Relaxed structures from a DFT study of F on O's site in amorphous Ga-Zn oxide (Ga:Zn = 1:2)

They can include metastable forms and reference structures, such as a clean host or a free molecule. Learned potentials proposed many of the starting structures, and made any amorphous part.

A periodic cell (FGa24O83Zn48, charge +1), relaxed in r2SCAN:
156
Lattice="12.5606 0 0 0 12.5606 0 0 0 12.5606" pbc="T T T"
O 4.52 5.923 0.162
Zn 7.957 7.281 0.254
Zn 3.907 9.997 0.337
Zn 1.372 4.191 0.391
O 2.041 10.72 0.44
Zn 5.231 0.17 0.499
O 12.002 3.787 0.672
Ga 5.99 4.892 0.701
O 9.521 8.12 0.976
Ga 8.089 11.663 0.987
O 0.222 0.325 1.095
O 3.587 1.021 1.156
Zn 2.918 6.569 1.26
Zn 0.95 9.343 1.288
Ga 11.307 11.779 1.39
O 6.843 0.381 1.472
Zn 0.057 2.126 1.563
O 3.811 8.25 1.565
O 11.601 9.957 1.594
Ga 3.64 2.788 1.714
O 6.898 6.222 1.66
Zn 2.258 12.22 1.701
O 5.502 3.524 1.83
O 7.282 10.204 1.757
Zn 5.693 7.816 1.93
O 9.601 12.21 1.867
Zn 11.123 4.734 2.041
O 1.683 3.103 2.097
O 4.237 10.892 2.113
Zn 10.333 7.427 2.481
O 2.095 5.941 2.834
Ga 5.856 10.586 2.869
Zn 3.115 9.351 3.049
F 11.44 2.342 3.132
O 9.454 4.602 3.066
O 1.175 8.93 3.118
Zn 8.131 9.165 3.136
O 11.652 6.274 3.207
Zn 6.862 0.839 3.321
Zn 7.907 5.84 3.312
Ga 2.108 4.269 3.516
Zn 11.932 9.768 3.508
O 3.723 3.417 3.586
O 6.046 8.833 3.586
O 11.722 11.774 3.602
O 2.236 12.283 3.634
Ga 5.544 3.688 3.715
Zn 0.88 7.121 3.809
O 8.838 7.511 3.774
Zn 9.744 12.02 3.887
Zn 9.556 2.892 3.961
O 8.76 1.194 4.244
O 5.945 11.816 4.251
O 6.504 5.079 4.44
O 8.665 10.526 4.43
O 6.051 2.12 4.481
Zn 3.867 11.759 4.59
Ga 0.702 12.126 4.581
Zn 10.497 5.53 4.719
O 3.529 9.811 4.848
O 1.042 4.109 4.931
Zn 12.363 2.681 4.991
O 11.226 8.969 5.038
O 10.768 3.663 5.346
Zn 5.091 8.78 5.364
Zn 9.385 8.438 5.508
O 4.559 6.944 5.595
O 0.537 1.074 5.656
O 1.345 7.272 5.703
Zn 7.248 11.028 5.653
O 0.921 10.74 5.852
Zn 8 1.384 5.95
Ga 5.971 5.922 6.025
Zn 5.056 1.732 6.138
Zn 2.142 9.271 6.132
Zn 0.876 5.463 6.19
O 9.961 6.611 6.194
Ga 11.879 10.018 6.379
O 3.992 12.533 6.42
O 5.823 10.077 6.728
O 10.977 11.609 6.707
Zn 2.27 1.17 6.809
Zn 3.065 6.905 6.759
O 3.498 2.605 6.853
O 7.154 7.037 6.937
O 8.753 9.48 7.038
O 8.125 12.29 7.019
O 8.622 4.271 7.098
O 6.722 2.012 7.163
O 5.487 4.58 7.237
Zn 11.872 0.676 7.288
Zn 10.557 3.836 7.282
Zn 11.348 7.09 7.546
Ga 8.649 6.086 7.581
Ga 9.414 11.115 7.554
Ga 4.781 11.346 7.647
O 2.451 5.241 7.715
O 12.165 5.236 7.659
O 3.095 8.613 7.667
O 11.88 8.914 7.853
Zn 7.097 8.971 7.852
O 10.738 2.07 8.027
Ga 7.048 3.723 7.957
Ga 3.839 3.993 7.968
O 1.02 0.821 8.256
Zn 7.378 0.856 8.761
O 9.893 6.686 8.795
Ga 0.986 5.28 8.948
O 6.038 12.023 8.909
O 7.394 5.38 9.093
O 3.569 11.351 9.117
O 10.12 10.894 9.265
Zn 1.745 11.921 9.313
Zn 6.251 6.833 9.426
Zn 2.98 7.979 9.422
Ga 11.529 9.674 9.496
O 7.233 2.8 9.566
Zn 0.786 2.096 9.713
O 1.219 6.963 9.681
O 6.627 8.693 9.653
Ga 10.134 2.026 9.784
O 4.036 3.664 9.752
O 8.929 0.678 10.027
O 0.516 10.562 9.975
O 4.422 6.614 10.065
O 0.817 3.948 10.171
Ga 4.847 12.024 10.307
O 9.748 3.72 10.418
Zn 5.6 2.815 10.613
Ga 8.062 4.472 10.627
Ga 10.093 6.824 10.584
O 10.645 8.609 10.713
O 11.67 1.823 10.814
Ga 9.562 11.716 10.829
O 1.697 0.671 10.881
Zn 3.534 4.936 11.137
O 4.87 1.096 11.193
Zn 11.536 3.955 11.268
O 11.549 5.947 11.325
O 3.32 8.753 11.269
Zn 1.601 9.775 11.307
Zn 6.746 9.779 11.259
O 8.621 6.14 11.434
Ga 0.578 6.846 11.419
Zn 12.528 0.201 11.619
Ga 4.67 7.519 11.681
Zn 3.046 1.631 11.75
O 6.63 4.101 11.771
O 5.222 11.05 11.833
O 8.178 11.022 11.808
O 11.01 11.573 11.982
O 0.388 8.45 12.247
O 1.911 5.887 12.252
O 6.202 8.234 12.441
O 3.181 3.418 12.5
Zn 10.905 9.082 12.545

A periodic cell (FGa24O83Zn48, charge +1), relaxed in HSE06:
156
Lattice="12.5606 0 0 0 12.5606 0 0 0 12.5606" pbc="T T T"
O 4.525 5.921 0.164
Zn 7.963 7.266 0.251
Zn 3.901 10.009 0.329
Zn 1.371 4.194 0.406
O 2.035 10.723 0.443
Zn 5.251 0.198 0.473
O 12 3.791 0.675
Ga 5.992 4.889 0.701
O 9.543 8.072 0.965
Ga 8.085 11.664 0.991
O 0.201 0.327 1.097
O 3.598 1.024 1.151
Zn 2.921 6.566 1.26
Zn 0.931 9.362 1.284
Ga 11.293 11.771 1.355
O 6.844 0.38 1.476
O 3.815 8.246 1.548
Zn 0.043 2.126 1.571
O 11.587 9.96 1.593
Ga 3.641 2.788 1.707
O 6.895 6.221 1.655
Zn 2.28 12.219 1.712
O 5.504 3.526 1.827
O 7.279 10.21 1.765
Zn 5.697 7.826 1.917
O 9.603 12.212 1.852
Zn 11.105 4.751 2.024
O 1.68 3.089 2.095
O 4.225 10.883 2.115
Zn 10.309 7.441 2.52
O 2.078 5.923 2.814
Ga 5.846 10.598 2.861
Zn 3.116 9.348 3.04
F 11.433 2.329 3.14
O 9.444 4.608 3.058
O 1.177 8.921 3.104
O 11.64 6.271 3.206
Zn 8.101 9.191 3.182
Zn 6.858 0.841 3.33
Zn 7.895 5.841 3.31
Ga 2.102 4.261 3.503
Zn 11.966 9.797 3.516
O 3.722 3.435 3.56
O 6.033 8.847 3.577
O 11.727 11.78 3.618
O 2.231 12.285 3.644
Ga 5.54 3.688 3.707
Zn 0.877 7.112 3.796
O 8.811 7.522 3.784
Zn 9.556 2.898 3.948
Zn 9.749 12.039 3.869
O 8.749 1.208 4.245
O 5.936 11.816 4.245
O 6.493 5.075 4.439
O 8.655 10.564 4.43
O 6.028 2.125 4.471
Zn 3.862 11.752 4.601
Ga 0.701 12.133 4.592
Zn 10.501 5.516 4.716
O 3.521 9.805 4.844
O 1.048 4.103 4.92
Zn 12.368 2.682 4.982
O 11.216 8.983 5.026
O 10.766 3.653 5.344
Zn 5.084 8.786 5.36
Zn 9.396 8.418 5.522
O 4.579 6.946 5.603
O 0.537 1.077 5.663
O 1.357 7.251 5.686
Zn 7.243 11.037 5.659
O 0.906 10.727 5.841
Zn 8.027 1.374 5.969
Ga 5.979 5.915 6.029
Zn 5.062 1.743 6.145
Zn 2.134 9.263 6.128
Zn 0.912 5.442 6.198
O 9.965 6.597 6.194
Ga 11.866 10.018 6.375
O 3.995 12.538 6.424
Zn 3.072 6.908 6.747
O 5.815 10.085 6.731
O 10.981 11.603 6.736
Zn 2.277 1.176 6.817
O 3.505 2.611 6.87
O 7.163 7.025 6.937
O 8.746 9.487 7.026
O 8.132 12.286 7.03
O 8.625 4.271 7.107
O 6.736 2.018 7.157
O 5.495 4.579 7.242
Zn 11.879 0.676 7.296
Zn 10.558 3.83 7.278
Zn 11.347 7.08 7.549
Ga 8.651 6.079 7.584
Ga 9.414 11.106 7.561
Ga 4.78 11.356 7.649
O 2.461 5.242 7.719
O 12.183 5.24 7.653
O 3.083 8.604 7.666
O 11.865 8.915 7.846
Zn 7.093 8.968 7.842
O 10.744 2.072 8.037
Ga 7.054 3.722 7.96
Ga 3.849 3.999 7.975
O 1.027 0.821 8.258
Zn 7.377 0.858 8.763
O 9.896 6.667 8.794
Ga 0.991 5.281 8.945
O 6.031 12.033 8.906
O 7.396 5.374 9.098
O 3.57 11.366 9.113
O 10.106 10.873 9.272
Zn 1.738 11.921 9.326
Zn 2.991 7.969 9.422
Zn 6.268 6.835 9.453
Ga 11.528 9.671 9.492
O 7.231 2.798 9.562
Zn 0.781 2.096 9.714
O 1.229 6.952 9.689
O 6.653 8.693 9.65
Ga 10.132 2.026 9.788
O 4.045 3.679 9.756
O 8.939 0.672 10.02
O 0.523 10.539 9.965
O 4.436 6.625 10.082
O 0.816 3.951 10.158
Ga 4.844 12.028 10.302
O 9.739 3.709 10.432
Zn 5.605 2.825 10.613
Ga 8.064 4.47 10.628
Ga 10.098 6.819 10.578
O 10.661 8.596 10.706
O 11.666 1.833 10.811
Ga 9.557 11.712 10.827
O 1.694 0.682 10.884
Zn 3.533 4.941 11.146
O 4.872 1.099 11.182
Zn 11.533 3.953 11.269
O 11.552 5.946 11.317
O 3.322 8.758 11.269
Zn 1.59 9.761 11.317
Zn 6.745 9.781 11.257
O 8.623 6.14 11.418
Ga 0.58 6.835 11.417
Zn 12.523 0.232 11.633
Ga 4.662 7.525 11.698
Zn 3.054 1.632 11.75
O 6.642 4.1 11.779
O 8.177 11.032 11.813
O 5.22 11.059 11.824
O 11.008 11.589 11.966
O 1.91 5.883 12.254
O 0.391 8.43 12.256
O 6.205 8.23 12.434
O 3.177 3.417 12.506
Zn 10.916 9.034 12.55

A periodic cell (Ga24O84Zn48), relaxed in r2SCAN:
156
Lattice="12.5606 0 0 0 12.5606 0 0 0 12.5606" pbc="T T T"
Zn 10.909 9.036 0.027
O 4.52 5.929 0.17
Zn 7.959 7.278 0.274
Zn 3.912 10.014 0.337
Zn 1.384 4.155 0.353
O 2.048 10.725 0.441
Zn 5.232 0.171 0.503
O 12.058 3.805 0.59
Ga 5.988 4.898 0.712
O 9.523 8.099 1.039
Ga 8.097 11.683 0.981
O 0.251 0.336 1.076
O 3.59 1.02 1.148
Zn 2.912 6.544 1.288
Zn 0.96 9.349 1.291
Ga 11.322 11.802 1.365
O 6.851 0.399 1.464
Zn 0.016 2.125 1.637
O 3.802 8.245 1.555
O 11.616 9.982 1.576
Ga 3.639 2.788 1.72
O 6.885 6.233 1.669
O 7.29 10.216 1.739
Zn 2.221 12.254 1.682
O 5.499 3.533 1.841
Zn 5.681 7.815 1.942
O 9.614 12.212 1.856
O 1.725 3.117 2.091
O 4.26 10.887 2.111
Zn 11.23 4.505 2.215
Zn 10.325 7.252 2.483
O 2.15 5.945 2.9
Ga 5.877 10.578 2.874
Zn 3.112 9.354 3.039
O 11.45 2.663 3.05
O 9.401 4.648 3.128
O 1.171 8.918 3.118
Zn 8.19 9.159 3.059
Zn 6.893 0.843 3.323
Zn 7.878 5.843 3.339
O 11.682 6.206 3.259
Ga 2.128 4.253 3.542
Zn 11.92 9.769 3.492
O 3.739 3.378 3.614
O 6.055 8.832 3.585
O 11.733 11.784 3.59
O 2.236 12.28 3.619
Ga 5.548 3.684 3.729
Zn 0.862 7.106 3.821
O 8.831 7.52 3.77
Zn 9.668 2.842 3.893
Zn 9.757 12.028 3.879
O 8.763 1.18 4.237
O 5.96 11.82 4.242
O 8.675 10.517 4.393
O 6.081 2.122 4.492
O 6.455 5.106 4.454
Zn 3.874 11.77 4.569
Ga 0.704 12.147 4.577
Zn 12.34 2.7 4.786
Zn 10.427 5.492 4.751
O 3.526 9.822 4.837
O 1.136 4.044 5.006
O 11.233 8.999 5.043
O 10.773 3.678 5.414
Zn 5.091 8.797 5.361
Zn 9.381 8.477 5.476
O 0.525 1.111 5.623
O 4.535 6.972 5.604
Zn 7.274 11.034 5.638
O 1.306 7.271 5.723
Zn 8.01 1.433 5.935
O 0.927 10.763 5.856
Ga 5.941 5.947 6.039
Zn 5.067 1.736 6.143
Zn 2.141 9.289 6.125
Zn 0.827 5.442 6.174
O 9.933 6.653 6.192
Ga 11.883 10.049 6.382
O 3.994 12.552 6.395
O 5.822 10.101 6.716
O 10.98 11.64 6.698
Zn 2.232 1.243 6.752
Zn 3.025 6.914 6.75
O 3.521 2.608 6.88
O 7.12 7.065 6.956
O 8.738 9.527 7.012
O 8.126 12.32 7.003
O 8.61 4.314 7.118
Zn 11.865 0.738 7.242
O 6.735 2.045 7.163
Zn 10.548 3.845 7.303
O 5.479 4.606 7.255
Zn 11.331 7.125 7.527
Ga 9.417 11.151 7.546
Ga 8.636 6.128 7.576
Ga 4.778 11.375 7.629
O 2.452 5.256 7.721
O 12.151 5.287 7.68
O 3.092 8.63 7.658
Zn 7.096 9.004 7.847
O 11.868 8.947 7.861
O 10.69 2.066 8.022
Ga 7.043 3.755 7.969
Ga 3.834 4.013 7.979
O 1.015 0.85 8.229
Zn 7.381 0.881 8.747
O 9.856 6.779 8.784
Ga 0.986 5.318 8.946
O 6.036 12.05 8.892
O 7.386 5.409 9.113
O 3.568 11.374 9.104
O 10.116 10.92 9.26
Zn 1.739 11.95 9.288
Zn 6.251 6.868 9.43
Zn 3 8.006 9.417
Ga 11.524 9.701 9.509
O 7.233 2.823 9.571
O 6.633 8.728 9.649
Zn 0.792 2.125 9.684
O 1.254 6.992 9.688
Ga 10.121 2.04 9.783
O 4.049 3.686 9.76
O 8.91 0.698 10.04
O 0.525 10.576 9.966
O 4.428 6.64 10.077
O 0.843 3.97 10.152
Ga 4.85 12.04 10.296
O 9.748 3.743 10.408
Zn 5.607 2.834 10.624
Ga 8.067 4.499 10.634
Ga 10.091 6.864 10.568
O 10.629 8.654 10.739
O 11.675 1.84 10.771
Ga 9.564 11.738 10.828
O 1.708 0.696 10.857
Zn 3.53 4.953 11.139
O 4.883 1.107 11.189
O 11.567 5.979 11.231
Zn 11.535 3.981 11.268
O 3.326 8.779 11.27
Zn 1.596 9.79 11.308
Zn 6.749 9.789 11.267
O 8.636 6.167 11.438
Ga 0.599 6.849 11.419
Zn 12.535 0.26 11.611
Zn 3.056 1.643 11.74
Ga 4.659 7.532 11.705
O 6.645 4.114 11.786
O 8.186 11.031 11.806
O 5.226 11.064 11.822
O 11.017 11.633 11.968
O 1.925 5.892 12.259
O 0.392 8.45 12.253
O 6.206 8.242 12.443
O 3.213 3.421 12.489

A periodic cell (FGa24O83Zn48, charge -1), relaxed in r2SCAN:
156
Lattice="12.5606 0 0 0 12.5606 0 0 0 12.5606" pbc="T T T"
O 4.472 5.888 0.198
Zn 7.912 7.348 0.227
Zn 3.864 10.049 0.298
Zn 5.223 0.202 0.414
O 1.995 10.782 0.417
Zn 1.282 4.094 0.521
O 11.938 3.741 0.749
Ga 5.973 4.871 0.678
O 9.473 8.249 0.9
Ga 8.081 11.608 0.928
O 3.578 0.984 1.113
O 0.153 0.474 1.179
Zn 1.013 9.314 1.261
O 6.844 0.349 1.353
Zn 2.872 6.44 1.401
Ga 11.345 11.777 1.366
O 6.907 6.194 1.626
O 3.753 8.137 1.614
O 11.663 9.956 1.557
Ga 3.603 2.733 1.721
O 7.282 10.153 1.716
Zn 2.132 12.318 1.666
O 5.512 3.486 1.787
O 9.608 12.09 1.805
Zn 5.634 7.724 1.948
Zn 12.297 2.176 2.1
Zn 11.086 4.679 2.132
O 4.221 10.785 2.089
O 1.619 2.983 2.198
Zn 10.322 7.45 2.315
Ga 5.85 10.498 2.819
O 2.024 5.756 2.955
O 11.582 6.321 3.092
O 1.193 8.83 3.086
Zn 8.113 9.057 3.063
Zn 3.105 9.317 3.076
Zn 6.842 0.808 3.22
O 9.422 4.443 3.171
Zn 7.9 5.726 3.285
O 3.762 3.336 3.548
Zn 11.996 9.745 3.471
Zn 9.89 2.514 3.553
O 6.046 8.76 3.572
O 11.731 11.733 3.583
O 2.236 12.27 3.606
Ga 5.574 3.641 3.678
Ga 2.103 4.087 3.663
O 8.868 7.41 3.682
Zn 0.801 7.042 3.819
Zn 9.715 11.91 3.824
O 8.674 1.05 3.951
O 6.003 11.753 4.145
O 6.058 2.076 4.424
O 6.419 5.105 4.406
O 8.691 10.365 4.414
Zn 3.917 11.81 4.528
Zn 12.171 2.687 4.571
Ga 0.698 12.172 4.571
Zn 10.337 5.675 4.658
O 3.573 9.851 4.851
O 11.285 8.998 5.015
O 1.367 3.588 5.229
O 11.349 4.236 5.435
Zn 9.412 8.548 5.44
Zn 5.089 8.74 5.376
O 0.372 1.14 5.531
O 4.453 6.939 5.614
Zn 7.256 11.028 5.589
O 1.057 6.882 5.696
Zn 8.235 1.403 5.82
F 10.181 1.914 5.769
O 0.965 10.805 5.862
Ga 5.89 5.932 6.016
Zn 0.47 5.103 6.081
Zn 5.15 1.711 6.152
O 9.915 6.756 6.18
O 4.275 12.51 6.295
Zn 2.377 9.671 6.371
Ga 11.933 10.032 6.365
Zn 1.912 1.922 6.526
Zn 2.774 6.857 6.586
O 5.871 10.038 6.709
O 11.012 11.61 6.703
O 7.1 7.046 6.904
O 8.156 12.276 6.928
O 6.903 2.046 7.036
O 3.615 2.558 6.98
O 8.683 4.352 7.049
Zn 10.56 3.761 7.149
O 8.79 9.48 7.062
Zn 11.76 0.807 7.176
O 5.523 4.57 7.237
Ga 8.659 6.165 7.539
Zn 11.392 7.079 7.505
Ga 9.438 11.12 7.529
O 3.031 8.513 7.636
Ga 4.914 11.411 7.592
O 2.517 5.246 7.793
O 12.156 5.288 7.842
O 11.926 8.92 7.823
Zn 7.132 8.95 7.836
Ga 7.123 3.737 7.885
Ga 3.884 4.026 8.023
O 0.999 1.042 8.112
O 10.928 2.231 8.236
Zn 7.446 0.892 8.657
O 9.869 6.79 8.772
O 6.117 12.048 8.906
Ga 1.046 5.304 8.967
O 3.591 11.436 9.002
O 7.402 5.409 9.063
Zn 1.754 12.12 9.14
O 10.163 10.932 9.24
Zn 6.225 6.831 9.442
Zn 2.999 7.946 9.421
Ga 11.595 9.728 9.441
O 7.252 2.808 9.498
Zn 0.637 2.192 9.623
O 6.627 8.691 9.633
O 4.058 3.703 9.82
O 1.292 6.963 9.771
O 0.611 10.621 9.816
Ga 10.115 2.109 9.879
O 8.957 0.703 10.01
O 4.412 6.635 10.115
O 0.876 3.997 10.246
Ga 4.843 12.067 10.238
Zn 5.643 2.838 10.565
O 9.714 3.774 10.55
Ga 8.064 4.568 10.618
Ga 10.111 6.891 10.551
O 10.709 8.667 10.669
O 1.662 0.728 10.803
Ga 9.602 11.735 10.804
O 11.648 1.931 10.918
O 4.85 1.133 11.138
Zn 3.412 4.911 11.198
Zn 6.709 9.782 11.221
Zn 1.58 9.868 11.244
Zn 11.551 4.009 11.348
O 3.31 8.8 11.297
O 11.524 6.004 11.368
O 8.603 6.249 11.395
Ga 0.59 6.842 11.471
Zn 12.546 0.387 11.71
Zn 3.016 1.685 11.664
O 6.643 4.13 11.738
O 8.204 10.991 11.745
Ga 4.593 7.51 11.751
O 5.203 11.075 11.763
O 11.073 11.614 11.947
O 0.424 8.499 12.2
O 1.832 5.835 12.388
O 6.141 8.25 12.453
Zn 10.937 9.154 12.491
O 3.102 3.399 12.558

A periodic cell (FGa24O83Zn48, charge -1), relaxed in HSE06:
156
Lattice="12.5606 0 0 0 12.5606 0 0 0 12.5606" pbc="T T T"
O 3.094 3.397 0.011
O 4.481 5.884 0.187
Zn 7.913 7.333 0.221
Zn 3.863 10.052 0.286
Zn 5.234 0.211 0.398
O 1.995 10.777 0.418
Zn 1.282 4.104 0.552
O 11.938 3.745 0.748
Ga 5.974 4.866 0.677
O 9.48 8.219 0.89
Ga 8.077 11.611 0.932
O 3.585 0.985 1.113
O 0.143 0.456 1.175
Zn 0.994 9.325 1.254
Ga 11.333 11.765 1.34
O 6.842 0.347 1.355
Zn 2.881 6.435 1.393
O 6.901 6.19 1.621
O 3.756 8.128 1.607
O 11.651 9.955 1.56
Ga 3.601 2.73 1.722
O 7.283 10.16 1.722
Zn 2.142 12.313 1.673
O 5.511 3.49 1.788
O 9.609 12.092 1.796
Zn 5.636 7.729 1.933
Zn 12.294 2.163 2.078
Zn 11.081 4.666 2.145
O 4.221 10.776 2.082
O 1.617 2.965 2.208
Zn 10.299 7.45 2.337
Ga 5.845 10.504 2.811
O 2.008 5.727 2.923
O 11.575 6.316 3.086
O 1.198 8.824 3.071
Zn 8.09 9.068 3.092
Zn 3.109 9.314 3.065
Zn 6.834 0.806 3.227
O 9.409 4.448 3.175
Zn 7.887 5.727 3.285
Zn 9.858 2.517 3.549
O 3.761 3.351 3.531
Zn 12.033 9.766 3.482
O 6.037 8.768 3.561
O 11.736 11.738 3.595
O 2.232 12.265 3.614
Ga 5.569 3.642 3.674
Ga 2.099 4.075 3.661
O 8.851 7.413 3.687
Zn 0.806 7.027 3.791
Zn 9.718 11.91 3.811
O 8.661 1.04 3.952
O 5.996 11.747 4.139
O 6.039 2.08 4.417
O 6.411 5.099 4.41
O 8.688 10.373 4.419
Zn 3.916 11.802 4.537
Zn 12.174 2.693 4.592
Ga 0.697 12.179 4.579
Zn 10.343 5.676 4.66
O 3.57 9.844 4.844
O 11.284 9.017 5.013
O 1.376 3.591 5.231
O 11.361 4.251 5.443
Zn 9.422 8.554 5.446
Zn 5.086 8.742 5.372
O 0.377 1.14 5.54
O 4.471 6.937 5.617
Zn 7.255 11.033 5.592
F 10.169 1.951 5.734
O 1.089 6.87 5.662
Zn 8.243 1.397 5.827
O 0.955 10.8 5.858
Ga 5.895 5.924 6.022
Zn 0.48 5.111 6.083
Zn 5.154 1.719 6.159
O 9.907 6.758 6.182
O 4.284 12.513 6.296
Zn 2.365 9.655 6.351
Ga 11.925 10.04 6.369
Zn 1.917 1.931 6.538
Zn 2.788 6.847 6.582
O 5.865 10.046 6.711
O 11.017 11.613 6.732
O 7.094 7.037 6.922
O 8.162 12.275 6.931
O 6.91 2.053 7.034
O 3.621 2.566 6.994
Zn 10.553 3.767 7.142
O 8.678 4.36 7.054
O 8.788 9.492 7.06
Zn 11.78 0.806 7.193
O 5.529 4.571 7.245
Ga 8.655 6.166 7.54
Zn 11.375 7.086 7.516
Ga 9.439 11.122 7.537
O 3.018 8.508 7.628
Ga 4.916 11.42 7.593
O 2.527 5.245 7.8
O 12.172 5.311 7.84
O 11.917 8.931 7.825
Zn 7.129 8.959 7.831
Ga 7.127 3.737 7.89
Ga 3.892 4.029 8.033
O 1.007 1.051 8.123
O 10.898 2.225 8.219
Zn 7.445 0.896 8.657
O 9.86 6.783 8.774
O 6.112 12.055 8.903
Ga 1.052 5.313 8.964
O 3.596 11.45 8.998
O 7.404 5.398 9.073
O 10.149 10.922 9.249
Zn 1.753 12.122 9.157
Zn 6.237 6.835 9.437
Zn 3.012 7.933 9.412
Ga 11.59 9.734 9.443
O 7.25 2.803 9.494
Zn 0.656 2.196 9.642
O 6.646 8.693 9.632
O 4.067 3.712 9.827
O 1.305 6.959 9.779
O 0.607 10.617 9.825
Ga 10.117 2.109 9.872
O 8.966 0.703 10.006
O 4.428 6.645 10.114
O 0.882 4.009 10.234
Ga 4.845 12.072 10.232
Ga 10.113 6.89 10.547
Zn 5.651 2.844 10.569
O 9.708 3.761 10.557
Ga 8.07 4.565 10.622
O 10.717 8.661 10.663
O 1.661 0.739 10.812
Ga 9.594 11.737 10.805
O 11.65 1.936 10.901
O 4.852 1.133 11.132
Zn 3.403 4.904 11.208
Zn 1.574 9.848 11.25
Zn 6.709 9.785 11.219
Zn 11.545 4.01 11.349
O 3.314 8.796 11.296
O 11.528 6.005 11.353
O 8.612 6.242 11.388
Ga 0.593 6.831 11.468
Zn 12.538 0.401 11.714
Zn 3.027 1.681 11.675
Ga 4.594 7.509 11.748
O 6.662 4.12 11.751
O 8.201 11.004 11.75
O 5.2 11.081 11.751
O 11.065 11.627 11.939
O 0.419 8.481 12.204
O 1.832 5.831 12.387
O 6.142 8.245 12.447
Zn 10.938 9.117 12.496
